Relaxed structures from a DFT study of the reaction BH2* → BH* + H* (decomposition of an adsorbed fragment; the group's H moves to a surface Ge atom that is three or more bonds from its site, and its B atom bonds to a surface Ge atom that is two bonds from its site) at the two atoms of one dimer (Ge-BH2 and Ge-H) on otherwise clean Ge(001)-2×1

They can include metastable forms and reference structures, such as a clean host or a free molecule. Learned potentials proposed many of the starting structures, and made any amorphous part.

A slab (BGe112H35), relaxed in r2SCAN+rVV10 with the first 64 atoms held:
148
Lattice="16.001 0 0 0 16.001 0 0 0 22.5" pbc="T T F"
H 2 0.829 6
H 6 0.829 6
H 10.001 0.829 6
H 14.001 0.829 6
H 2 3.171 6
H 6 3.171 6
H 10.001 3.171 6
H 14.001 3.171 6
H 2 4.829 6
H 6 4.829 6
H 10.001 4.829 6
H 14.001 4.829 6
H 2 7.171 6
H 6 7.171 6
H 10.001 7.171 6
H 14.001 7.171 6
H 2 8.83 6
H 6 8.83 6
H 10.001 8.83 6
H 14.001 8.83 6
H 2 11.172 6
H 6 11.172 6
H 10.001 11.172 6
H 14.001 11.172 6
H 2 12.83 6
H 6 12.83 6
H 10.001 12.83 6
H 14.001 12.83 6
H 2 15.172 6
H 6 15.172 6
H 10.001 15.172 6
H 14.001 15.172 6
Ge 2 2 7
Ge 6 2 7
Ge 10.001 2 7
Ge 14.001 2 7
Ge 2 6 7
Ge 6 6 7
Ge 10.001 6 7
Ge 14.001 6 7
Ge 2 10.001 7
Ge 6 10.001 7
Ge 10.001 10.001 7
Ge 14.001 10.001 7
Ge 2 14.001 7
Ge 6 14.001 7
Ge 10.001 14.001 7
Ge 14.001 14.001 7
Ge 0 2 8.414
Ge 4 2 8.414
Ge 8.001 2 8.414
Ge 12.001 2 8.414
Ge 0 6 8.414
Ge 4 6 8.414
Ge 8.001 6 8.414
Ge 12.001 6 8.414
Ge 0 10.001 8.414
Ge 4 10.001 8.414
Ge 8.001 10.001 8.414
Ge 12.001 10.001 8.414
Ge 0 14.001 8.414
Ge 4 14.001 8.414
Ge 8.001 14.001 8.414
Ge 12.001 14.001 8.414
Ge 4.011 0.001 9.826
Ge 7.937 -0.001 9.826
Ge 15.934 0 9.823
Ge 4.063 4.002 9.823
Ge 7.988 3.999 9.82
Ge 12.063 4 9.824
Ge 15.988 4 9.823
Ge 4.01 8 9.821
Ge 7.954 8 9.822
Ge 12.029 7.997 9.819
Ge 15.94 8.001 9.824
Ge 4.052 12.007 9.817
Ge 7.989 12.003 9.823
Ge 12.05 12 9.831
Ge 15.981 12.001 9.825
Ge 12.007 15.997 9.831
Ge 1.964 0.003 11.144
Ge 2.033 4.003 11.144
Ge 10.026 3.987 11.141
Ge 1.97 8.003 11.148
Ge 9.99 7.969 11.138
Ge 2.027 12.004 11.144
Ge 10.017 11.965 11.166
Ge 9.961 15.977 11.161
Ge 5.969 0.014 11.33
Ge 13.969 -0.002 11.331
Ge 6.034 4.007 11.326
Ge 14.033 4.001 11.328
Ge 5.977 8.01 11.308
Ge 13.979 8.001 11.336
Ge 6.021 12.023 11.307
Ge 14.024 11.997 11.332
Ge 2.001 2.004 12.533
Ge 10.007 1.988 12.532
Ge 2.006 6.001 12.537
Ge 10.058 5.976 12.524
Ge 10.076 9.947 12.529
Ge 2.01 10.006 12.535
Ge 1.996 14.004 12.534
Ge 9.994 13.971 12.565
Ge 5.975 10.02 12.743
Ge 6.002 2.016 12.796
Ge 14.004 2.001 12.788
Ge 5.986 6.02 12.777
Ge 14.003 5.993 12.791
Ge 14 10.004 12.8
Ge 5.991 14.015 12.788
Ge 13.998 13.999 12.792
Ge 8.092 10.065 13.998
Ge 0.088 1.875 14.129
Ge 8.098 1.911 14.124
Ge 3.913 2.139 14.129
Ge 11.919 2.125 14.127
Ge 3.915 5.879 14.136
Ge 11.915 5.894 14.116
Ge 0.09 6.132 14.126
Ge 8.102 6.087 14.076
Ge 0.093 9.874 14.125
Ge 3.923 10.143 14.134
Ge 11.911 10.094 14.132
Ge 3.909 13.88 14.127
Ge 0.084 14.13 14.13
Ge 11.921 13.864 14.15
Ge 8.057 14.217 14.156
Ge 3.011 0.009 14.913
Ge 11.016 -0.001 14.918
Ge 0.987 4.004 14.918
Ge 9.056 4.01 14.927
Ge 3.022 8.013 14.916
Ge 0.99 12.002 14.917
Ge 9.035 12.119 14.905
Ge 11.398 7.984 15.285
Ge 8.915 7.952 15.452
Ge 0.622 0.003 15.741
Ge 3.381 4.005 15.748
Ge 11.437 4.015 15.734
Ge 0.631 8.004 15.739
Ge 3.386 12.012 15.748
Ge 8.628 0.064 15.756
Ge 11.419 11.973 15.756
B 7.839 9.474 16.174
H 6.648 9.395 16.251
H 11.889 7.978 16.745
H 8.47 10.219 16.875

A slab (BGe112H37), relaxed in r2SCAN+rVV10 with the first 64 atoms held:
150
Lattice="16.001 0 0 0 16.001 0 0 0 22.5" pbc="T T F"
H 2 0.829 6
H 6 0.829 6
H 10.001 0.829 6
H 14.001 0.829 6
H 2 3.171 6
H 6 3.171 6
H 10.001 3.171 6
H 14.001 3.171 6
H 2 4.829 6
H 6 4.829 6
H 10.001 4.829 6
H 14.001 4.829 6
H 2 7.171 6
H 6 7.171 6
H 10.001 7.171 6
H 14.001 7.171 6
H 2 8.83 6
H 6 8.83 6
H 10.001 8.83 6
H 14.001 8.83 6
H 2 11.172 6
H 6 11.172 6
H 10.001 11.172 6
H 14.001 11.172 6
H 2 12.83 6
H 6 12.83 6
H 10.001 12.83 6
H 14.001 12.83 6
H 2 15.172 6
H 6 15.172 6
H 10.001 15.172 6
H 14.001 15.172 6
Ge 2 2 7
Ge 6 2 7
Ge 10.001 2 7
Ge 14.001 2 7
Ge 2 6 7
Ge 6 6 7
Ge 10.001 6 7
Ge 14.001 6 7
Ge 2 10.001 7
Ge 6 10.001 7
Ge 10.001 10.001 7
Ge 14.001 10.001 7
Ge 2 14.001 7
Ge 6 14.001 7
Ge 10.001 14.001 7
Ge 14.001 14.001 7
Ge 0 2 8.414
Ge 4 2 8.414
Ge 8.001 2 8.414
Ge 12.001 2 8.414
Ge 0 6 8.414
Ge 4 6 8.414
Ge 8.001 6 8.414
Ge 12.001 6 8.414
Ge 0 10.001 8.414
Ge 4 10.001 8.414
Ge 8.001 10.001 8.414
Ge 12.001 10.001 8.414
Ge 0 14.001 8.414
Ge 4 14.001 8.414
Ge 8.001 14.001 8.414
Ge 12.001 14.001 8.414
Ge 15.938 0.001 9.827
Ge 4.054 4.004 9.831
Ge 7.979 4.005 9.828
Ge 12.029 4.005 9.844
Ge 15.966 3.997 9.829
Ge 4.013 7.991 9.809
Ge 7.958 8 9.82
Ge 12.034 7.988 9.81
Ge 15.964 7.997 9.813
Ge 4.033 12.011 9.805
Ge 7.975 12.001 9.812
Ge 12.051 12.013 9.815
Ge 15.979 12.008 9.82
Ge 4.024 15.996 9.843
Ge 7.963 15.997 9.833
Ge 12.015 15.995 9.839
Ge 2.014 4.003 11.141
Ge 1.986 7.999 11.145
Ge 10 7.974 11.128
Ge 2.016 12.001 11.142
Ge 10.014 12.02 11.125
Ge 1.967 0.002 11.157
Ge 9.989 4.017 11.191
Ge 9.979 15.977 11.19
Ge 13.98 0.008 11.346
Ge 6.033 4.02 11.342
Ge 14.007 3.987 11.346
Ge 5.973 7.983 11.294
Ge 14.003 7.983 11.304
Ge 5.997 12.01 11.281
Ge 14.021 12.025 11.317
Ge 6.007 15.985 11.349
Ge 10.14 9.997 12.426
Ge 2.005 2.009 12.542
Ge 10.057 1.995 12.546
Ge 2.038 5.993 12.515
Ge 2.069 10.008 12.511
Ge 2.001 13.996 12.542
Ge 10.004 6.025 12.592
Ge 10.003 13.967 12.586
Ge 5.94 10.003 12.688
Ge 14.054 10 12.724
Ge 5.992 2.004 12.784
Ge 13.964 2 12.835
Ge 5.984 6.026 12.824
Ge 13.976 6 12.79
Ge 6.004 13.966 12.811
Ge 13.984 14.006 12.811
Ge 8.138 10.004 13.74
Ge 11.975 10.001 14.025
Ge 0.082 1.863 14.133
Ge 8.089 2.009 14.121
Ge 3.918 2.134 14.141
Ge 3.879 5.911 14.126
Ge 0.1 6.032 14.069
Ge 0.132 9.98 14.057
Ge 3.914 10.094 14.122
Ge 3.914 13.865 14.139
Ge 0.082 14.148 14.14
Ge 11.887 14.078 14.148
Ge 11.874 2.001 14.195
Ge 11.891 5.925 14.152
Ge 8.068 6.191 14.22
Ge 8.08 13.818 14.215
Ge 3.023 -0.001 14.921
Ge 1.044 3.954 14.94
Ge 1.056 12.059 14.937
Ge 9.117 4.083 14.983
Ge 9.115 15.938 14.984
Ge 0.851 8.006 15.327
Ge 3.346 8.006 15.293
Ge 11.347 8.026 15.299
Ge 11.347 11.978 15.298
Ge 8.869 8.221 15.482
Ge 8.871 11.781 15.477
Ge 0.634 0.007 15.747
Ge 11.481 0.014 15.707
Ge 3.429 4.023 15.745
Ge 11.483 3.988 15.708
Ge 3.442 11.978 15.743
B 7.93 10.002 15.906
H 6.76 10.002 16.146
H 0.261 8.019 16.747
H 11.889 8.101 16.739
H 11.887 11.902 16.738
H 3.808 8.009 16.762

A slab (BGe112H35), relaxed in r2SCAN+rVV10 with the first 64 atoms held:
148
Lattice="16.001 0 0 0 16.001 0 0 0 22.5" pbc="T T F"
H 2 0.829 6
H 6 0.829 6
H 10.001 0.829 6
H 14.001 0.829 6
H 2 3.171 6
H 6 3.171 6
H 10.001 3.171 6
H 14.001 3.171 6
H 2 4.829 6
H 6 4.829 6
H 10.001 4.829 6
H 14.001 4.829 6
H 2 7.171 6
H 6 7.171 6
H 10.001 7.171 6
H 14.001 7.171 6
H 2 8.83 6
H 6 8.83 6
H 10.001 8.83 6
H 14.001 8.83 6
H 2 11.172 6
H 6 11.172 6
H 10.001 11.172 6
H 14.001 11.172 6
H 2 12.83 6
H 6 12.83 6
H 10.001 12.83 6
H 14.001 12.83 6
H 2 15.172 6
H 6 15.172 6
H 10.001 15.172 6
H 14.001 15.172 6
Ge 2 2 7
Ge 6 2 7
Ge 10.001 2 7
Ge 14.001 2 7
Ge 2 6 7
Ge 6 6 7
Ge 10.001 6 7
Ge 14.001 6 7
Ge 2 10.001 7
Ge 6 10.001 7
Ge 10.001 10.001 7
Ge 14.001 10.001 7
Ge 2 14.001 7
Ge 6 14.001 7
Ge 10.001 14.001 7
Ge 14.001 14.001 7
Ge 0 2 8.414
Ge 4 2 8.414
Ge 8.001 2 8.414
Ge 12.001 2 8.414
Ge 0 6 8.414
Ge 4 6 8.414
Ge 8.001 6 8.414
Ge 12.001 6 8.414
Ge 0 10.001 8.414
Ge 4 10.001 8.414
Ge 8.001 10.001 8.414
Ge 12.001 10.001 8.414
Ge 0 14.001 8.414
Ge 4 14.001 8.414
Ge 8.001 14.001 8.414
Ge 12.001 14.001 8.414
Ge 15.951 0.002 9.819
Ge 4.042 4.007 9.832
Ge 7.967 4.006 9.831
Ge 12.04 4.005 9.849
Ge 15.974 3.998 9.832
Ge 3.993 7.992 9.816
Ge 7.942 8.001 9.822
Ge 12.045 7.989 9.813
Ge 15.968 7.996 9.814
Ge 4.016 12.01 9.803
Ge 7.955 12.001 9.812
Ge 12.062 12.013 9.816
Ge 15.988 12.008 9.818
Ge 4.023 15.997 9.832
Ge 7.963 15.991 9.84
Ge 12.034 15.993 9.835
Ge 1.977 0.007 11.148
Ge 9.998 7.948 11.111
Ge 10.009 12.007 11.105
Ge 2.012 4.016 11.161
Ge 9.987 4.01 11.18
Ge 1.972 7.998 11.168
Ge 2.011 11.989 11.161
Ge 9.999 15.979 11.184
Ge 13.996 0.022 11.338
Ge 6.02 4.034 11.345
Ge 5.957 7.985 11.299
Ge 14.01 7.973 11.308
Ge 5.976 12.01 11.283
Ge 14.032 12.015 11.318
Ge 5.998 15.997 11.344
Ge 14.017 3.999 11.353
Ge 10.113 9.985 12.409
Ge 1.995 2.003 12.534
Ge 10.057 1.992 12.545
Ge 2.053 10.002 12.548
Ge 1.989 14.006 12.524
Ge 2.025 5.999 12.554
Ge 10.005 6.013 12.594
Ge 9.965 13.937 12.593
Ge 5.881 10.006 12.698
Ge 14.14 9.993 12.724
Ge 5.96 2.014 12.778
Ge 13.99 2.005 12.834
Ge 5.942 6.036 12.839
Ge 14.038 6.001 12.814
Ge 5.944 13.977 12.797
Ge 14.04 14.012 12.786
Ge 8.096 10.013 13.726
Ge 12.031 9.938 13.972
Ge 0.099 1.886 14.141
Ge 8.066 2.03 14.1
Ge 3.895 2.153 14.147
Ge 11.919 5.922 14.126
Ge 3.875 13.865 14.142
Ge 0.108 14.133 14.148
Ge 11.95 14.173 14.135
Ge 11.887 2.019 14.177
Ge 3.854 5.963 14.169
Ge 0.122 6.172 14.159
Ge 8.051 6.191 14.204
Ge 0.156 9.834 14.151
Ge 3.882 10.051 14.167
Ge 8.019 13.855 14.2
Ge 3.01 0.013 14.921
Ge 1.008 4.025 14.908
Ge 1.013 11.988 14.899
Ge 11.173 12.005 14.889
Ge 9.122 4.095 14.971
Ge 9.071 15.965 14.978
Ge 11.349 8.011 15.293
Ge 3.21 8.009 15.37
Ge 8.876 8.215 15.464
Ge 8.784 11.819 15.478
Ge 11.45 0.058 15.719
Ge 3.385 4.039 15.735
Ge 11.485 4 15.698
Ge 3.388 11.976 15.728
Ge 0.623 0.014 15.753
Ge 0.661 8.005 15.821
B 7.926 9.976 15.878
H 6.767 9.986 16.166
H 3.922 8.014 16.742
H 11.902 8.126 16.724

A slab (BGe112H35), relaxed in r2SCAN+rVV10 with the first 64 atoms held:
148
Lattice="16.001 0 0 0 16.001 0 0 0 22.5" pbc="T T F"
H 2 0.829 6
H 6 0.829 6
H 10.001 0.829 6
H 14.001 0.829 6
H 2 3.171 6
H 6 3.171 6
H 10.001 3.171 6
H 14.001 3.171 6
H 2 4.829 6
H 6 4.829 6
H 10.001 4.829 6
H 14.001 4.829 6
H 2 7.171 6
H 6 7.171 6
H 10.001 7.171 6
H 14.001 7.171 6
H 2 8.83 6
H 6 8.83 6
H 10.001 8.83 6
H 14.001 8.83 6
H 2 11.172 6
H 6 11.172 6
H 10.001 11.172 6
H 14.001 11.172 6
H 2 12.83 6
H 6 12.83 6
H 10.001 12.83 6
H 14.001 12.83 6
H 2 15.172 6
H 6 15.172 6
H 10.001 15.172 6
H 14.001 15.172 6
Ge 2 2 7
Ge 6 2 7
Ge 10.001 2 7
Ge 14.001 2 7
Ge 2 6 7
Ge 6 6 7
Ge 10.001 6 7
Ge 14.001 6 7
Ge 2 10.001 7
Ge 6 10.001 7
Ge 10.001 10.001 7
Ge 14.001 10.001 7
Ge 2 14.001 7
Ge 6 14.001 7
Ge 10.001 14.001 7
Ge 14.001 14.001 7
Ge 0 2 8.414
Ge 4 2 8.414
Ge 8.001 2 8.414
Ge 12.001 2 8.414
Ge 0 6 8.414
Ge 4 6 8.414
Ge 8.001 6 8.414
Ge 12.001 6 8.414
Ge 0 10.001 8.414
Ge 4 10.001 8.414
Ge 8.001 10.001 8.414
Ge 12.001 10.001 8.414
Ge 0 14.001 8.414
Ge 4 14.001 8.414
Ge 8.001 14.001 8.414
Ge 12.001 14.001 8.414
Ge 15.939 0.001 9.825
Ge 4.053 4.006 9.832
Ge 7.978 4.005 9.825
Ge 12.03 4.005 9.842
Ge 15.968 3.998 9.83
Ge 4.009 7.99 9.809
Ge 7.956 8 9.82
Ge 12.032 7.989 9.809
Ge 15.963 7.997 9.814
Ge 4.032 12.01 9.806
Ge 7.976 12.002 9.814
Ge 12.049 12.014 9.817
Ge 15.979 12.007 9.821
Ge 4.026 15.996 9.841
Ge 7.964 15.996 9.835
Ge 12.013 15.994 9.84
Ge 2.013 4.003 11.147
Ge 1.983 7.999 11.149
Ge 10 7.975 11.127
Ge 2.014 11.999 11.148
Ge 10.013 12.024 11.133
Ge 1.969 0.002 11.151
Ge 9.989 4.019 11.186
Ge 9.98 15.978 11.197
Ge 13.98 0.011 11.342
Ge 6.034 4.018 11.339
Ge 14.007 3.986 11.342
Ge 5.968 7.979 11.291
Ge 14.001 7.982 11.303
Ge 5.998 12.013 11.282
Ge 14.021 12.026 11.318
Ge 6.007 15.985 11.349
Ge 10.135 10.001 12.432
Ge 2.003 2.004 12.54
Ge 10.055 2.002 12.542
Ge 2.047 6 12.528
Ge 2.078 10 12.523
Ge 2.001 14 12.538
Ge 10.003 6.025 12.586
Ge 9.994 13.962 12.607
Ge 5.938 10 12.68
Ge 14.05 9.999 12.723
Ge 5.991 2.003 12.783
Ge 13.965 2.001 12.831
Ge 5.989 6.022 12.821
Ge 13.97 5.999 12.786
Ge 6.003 13.969 12.814
Ge 13.993 14.01 12.807
Ge 8.128 9.978 13.738
Ge 11.98 10.009 14.036
Ge 0.081 1.861 14.13
Ge 8.089 2.005 14.117
Ge 3.917 2.134 14.14
Ge 3.893 5.904 14.133
Ge 11.888 5.925 14.145
Ge 0.086 6.037 14.078
Ge 0.12 9.97 14.065
Ge 3.929 10.099 14.129
Ge 3.912 13.864 14.136
Ge 0.086 14.151 14.137
Ge 11.874 2.011 14.187
Ge 8.072 6.187 14.215
Ge 8.065 13.811 14.242
Ge 11.905 14.092 14.153
Ge 3.021 0 14.92
Ge 1.037 3.956 14.929
Ge 1.05 12.054 14.925
Ge 9.119 4.077 14.982
Ge 9.113 15.931 14.98
Ge 3.374 8.005 15.293
Ge 11.348 8.024 15.295
Ge 11.367 11.988 15.326
Ge 0.852 8.004 15.352
Ge 8.869 8.212 15.485
Ge 8.888 11.764 15.466
Ge 0.632 0.007 15.747
Ge 11.48 0.029 15.695
Ge 3.42 4.018 15.746
Ge 11.487 3.992 15.707
Ge 3.434 11.982 15.741
B 7.93 10 15.9
H 6.762 10.001 16.154
H 11.89 8.086 16.735
H 3.844 8.009 16.759

A slab (BGe112H35), relaxed in r2SCAN+rVV10 with the first 64 atoms held:
148
Lattice="16.001 0 0 0 16.001 0 0 0 22.5" pbc="T T F"
H 2 0.829 6
H 6 0.829 6
H 10.001 0.829 6
H 14.001 0.829 6
H 2 3.171 6
H 6 3.171 6
H 10.001 3.171 6
H 14.001 3.171 6
H 2 4.829 6
H 6 4.829 6
H 10.001 4.829 6
H 14.001 4.829 6
H 2 7.171 6
H 6 7.171 6
H 10.001 7.171 6
H 14.001 7.171 6
H 2 8.83 6
H 6 8.83 6
H 10.001 8.83 6
H 14.001 8.83 6
H 2 11.172 6
H 6 11.172 6
H 10.001 11.172 6
H 14.001 11.172 6
H 2 12.83 6
H 6 12.83 6
H 10.001 12.83 6
H 14.001 12.83 6
H 2 15.172 6
H 6 15.172 6
H 10.001 15.172 6
H 14.001 15.172 6
Ge 2 2 7
Ge 6 2 7
Ge 10.001 2 7
Ge 14.001 2 7
Ge 2 6 7
Ge 6 6 7
Ge 10.001 6 7
Ge 14.001 6 7
Ge 2 10.001 7
Ge 6 10.001 7
Ge 10.001 10.001 7
Ge 14.001 10.001 7
Ge 2 14.001 7
Ge 6 14.001 7
Ge 10.001 14.001 7
Ge 14.001 14.001 7
Ge 0 2 8.414
Ge 4 2 8.414
Ge 8.001 2 8.414
Ge 12.001 2 8.414
Ge 0 6 8.414
Ge 4 6 8.414
Ge 8.001 6 8.414
Ge 12.001 6 8.414
Ge 0 10.001 8.414
Ge 4 10.001 8.414
Ge 8.001 10.001 8.414
Ge 12.001 10.001 8.414
Ge 0 14.001 8.414
Ge 4 14.001 8.414
Ge 8.001 14.001 8.414
Ge 12.001 14.001 8.414
Ge 4.044 4.005 9.828
Ge 7.966 4.005 9.824
Ge 12.051 4.008 9.836
Ge 15.987 3.999 9.821
Ge 3.99 7.99 9.815
Ge 7.947 8.002 9.829
Ge 12.046 7.992 9.816
Ge 15.954 7.996 9.822
Ge 4.017 12.006 9.799
Ge 7.968 12.02 9.841
Ge 12.068 12.029 9.842
Ge 15.997 12 9.812
Ge 4.021 15.991 9.829
Ge 7.94 15.994 9.827
Ge 12.025 15.991 9.833
Ge 15.949 15.997 9.819
Ge 9.998 4.08 11.148
Ge 10.005 8.01 11.118
Ge 1.977 15.998 11.145
Ge 9.97 0.006 11.153
Ge 2.017 4.012 11.158
Ge 1.966 7.995 11.166
Ge 2.016 11.979 11.161
Ge 10.022 12.036 11.176
Ge 6.016 4.021 11.337
Ge 14.034 4.01 11.328
Ge 5.953 7.969 11.294
Ge 13.997 7.98 11.328
Ge 5.971 11.976 11.282
Ge 14.055 11.967 11.319
Ge 5.991 15.967 11.347
Ge 13.988 15.987 11.335
Ge 2.001 1.995 12.525
Ge 10.027 2.045 12.468
Ge 10.141 10.016 12.481
Ge 1.997 13.998 12.521
Ge 2.025 5.993 12.552
Ge 10.012 6.05 12.58
Ge 2.05 9.995 12.554
Ge 5.895 9.976 12.705
Ge 9.961 14.12 12.732
Ge 5.945 1.994 12.758
Ge 14.046 1.999 12.771
Ge 5.945 6.015 12.831
Ge 14.027 5.989 12.813
Ge 14.066 9.975 12.786
Ge 5.947 13.93 12.801
Ge 14.07 13.964 12.773
Ge 8.104 9.926 13.734
Ge 8.066 1.929 14.027
Ge 11.927 2.099 14.05
Ge 0.112 1.874 14.135
Ge 3.894 2.132 14.141
Ge 11.909 5.893 14.122
Ge 0.135 9.819 14.146
Ge 11.967 10.033 14.088
Ge 12.025 13.678 14.145
Ge 3.878 13.833 14.145
Ge 0.125 14.101 14.143
Ge 3.857 5.947 14.161
Ge 8.06 6.137 14.177
Ge 0.116 6.16 14.153
Ge 3.888 10.032 14.165
Ge 7.945 13.572 14.303
Ge 1.011 4.019 14.898
Ge 9.086 3.995 14.947
Ge 1.024 11.954 14.904
Ge 8.861 15.765 14.934
Ge 11.324 15.872 14.888
Ge 3.017 15.987 14.912
Ge 11.366 7.985 15.283
Ge 3.213 7.991 15.367
Ge 8.886 8.138 15.466
Ge 8.99 11.638 15.513
Ge 3.388 4.022 15.727
Ge 11.47 3.956 15.701
Ge 11.521 11.843 15.746
Ge 3.4 11.95 15.737
Ge 0.627 15.992 15.742
Ge 0.664 7.992 15.81
B 7.935 9.914 15.894
H 6.77 9.921 16.155
H 3.927 7.993 16.738
H 11.876 8.034 16.736

A slab (BGe112H35), relaxed in r2SCAN+rVV10 with the first 64 atoms held:
148
Lattice="16.001 0 0 0 16.001 0 0 0 22.5" pbc="T T F"
H 2 0.829 6
H 6 0.829 6
H 10.001 0.829 6
H 14.001 0.829 6
H 2 3.171 6
H 6 3.171 6
H 10.001 3.171 6
H 14.001 3.171 6
H 2 4.829 6
H 6 4.829 6
H 10.001 4.829 6
H 14.001 4.829 6
H 2 7.171 6
H 6 7.171 6
H 10.001 7.171 6
H 14.001 7.171 6
H 2 8.83 6
H 6 8.83 6
H 10.001 8.83 6
H 14.001 8.83 6
H 2 11.172 6
H 6 11.172 6
H 10.001 11.172 6
H 14.001 11.172 6
H 2 12.83 6
H 6 12.83 6
H 10.001 12.83 6
H 14.001 12.83 6
H 2 15.172 6
H 6 15.172 6
H 10.001 15.172 6
H 14.001 15.172 6
Ge 2 2 7
Ge 6 2 7
Ge 10.001 2 7
Ge 14.001 2 7
Ge 2 6 7
Ge 6 6 7
Ge 10.001 6 7
Ge 14.001 6 7
Ge 2 10.001 7
Ge 6 10.001 7
Ge 10.001 10.001 7
Ge 14.001 10.001 7
Ge 2 14.001 7
Ge 6 14.001 7
Ge 10.001 14.001 7
Ge 14.001 14.001 7
Ge 0 2 8.414
Ge 4 2 8.414
Ge 8.001 2 8.414
Ge 12.001 2 8.414
Ge 0 6 8.414
Ge 4 6 8.414
Ge 8.001 6 8.414
Ge 12.001 6 8.414
Ge 0 10.001 8.414
Ge 4 10.001 8.414
Ge 8.001 10.001 8.414
Ge 12.001 10.001 8.414
Ge 0 14.001 8.414
Ge 4 14.001 8.414
Ge 8.001 14.001 8.414
Ge 12.001 14.001 8.414
Ge 15.937 0.001 9.823
Ge 4.067 4.005 9.833
Ge 7.987 4.001 9.829
Ge 12.04 4.007 9.843
Ge 15.976 4.001 9.83
Ge 4 7.991 9.809
Ge 7.955 7.999 9.817
Ge 12.03 7.988 9.811
Ge 15.945 7.997 9.818
Ge 4.047 12.011 9.806
Ge 7.987 12.003 9.815
Ge 12.065 12.009 9.809
Ge 15.991 12.004 9.82
Ge 4.027 15.997 9.839
Ge 7.945 15.999 9.834
Ge 11.998 15.995 9.837
Ge 1.968 0.001 11.144
Ge 2.027 4 11.143
Ge 1.969 7.999 11.146
Ge 9.995 7.966 11.127
Ge 2.032 12.004 11.144
Ge 10.037 12.015 11.12
Ge 10.004 4.016 11.189
Ge 9.959 15.971 11.19
Ge 13.966 0.007 11.328
Ge 6.043 4.006 11.349
Ge 14.015 4.009 11.343
Ge 5.963 7.982 11.282
Ge 13.984 7.986 11.319
Ge 6.008 12.032 11.287
Ge 14.031 12.007 11.312
Ge 5.991 15.988 11.361
Ge 10.135 9.992 12.423
Ge 1.997 2.001 12.533
Ge 1.993 5.999 12.536
Ge 2.028 10.002 12.531
Ge 1.995 14.003 12.536
Ge 9.988 1.993 12.551
Ge 9.99 6.019 12.594
Ge 9.939 13.959 12.579
Ge 5.948 10.003 12.664
Ge 14.06 10.001 12.749
Ge 6.005 2.002 12.811
Ge 13.99 2.002 12.801
Ge 5.997 6.03 12.808
Ge 13.976 6.004 12.814
Ge 6.023 13.976 12.835
Ge 14.007 14.003 12.779
Ge 8.13 10.022 13.736
Ge 11.964 9.996 14.026
Ge 0.084 1.877 14.129
Ge 3.908 2.132 14.131
Ge 11.902 2.149 14.148
Ge 3.906 5.875 14.129
Ge 0.079 6.139 14.131
Ge 0.116 9.876 14.119
Ge 3.946 10.135 14.127
Ge 3.91 13.87 14.127
Ge 11.904 13.966 14.094
Ge 0.083 14.134 14.134
Ge 8.092 1.883 14.156
Ge 11.873 5.926 14.151
Ge 8.06 6.184 14.222
Ge 8.101 13.978 14.239
Ge 3.012 -0.001 14.917
Ge 10.956 0.042 14.95
Ge 0.981 4.009 14.915
Ge 3.027 8.01 14.91
Ge 0.999 12.007 14.914
Ge 9.014 4.028 14.982
Ge 11.326 8.025 15.3
Ge 11.248 11.94 15.314
Ge 8.765 11.834 15.445
Ge 8.848 8.234 15.479
Ge 0.62 0.007 15.744
Ge 3.373 4.004 15.745
Ge 11.404 4.032 15.749
Ge 0.636 8.011 15.741
Ge 3.393 12.003 15.744
Ge 8.589 15.971 15.765
B 7.908 10.011 15.907
H 6.735 9.989 16.137
H 11.863 8.098 16.742
H 11.846 11.928 16.732
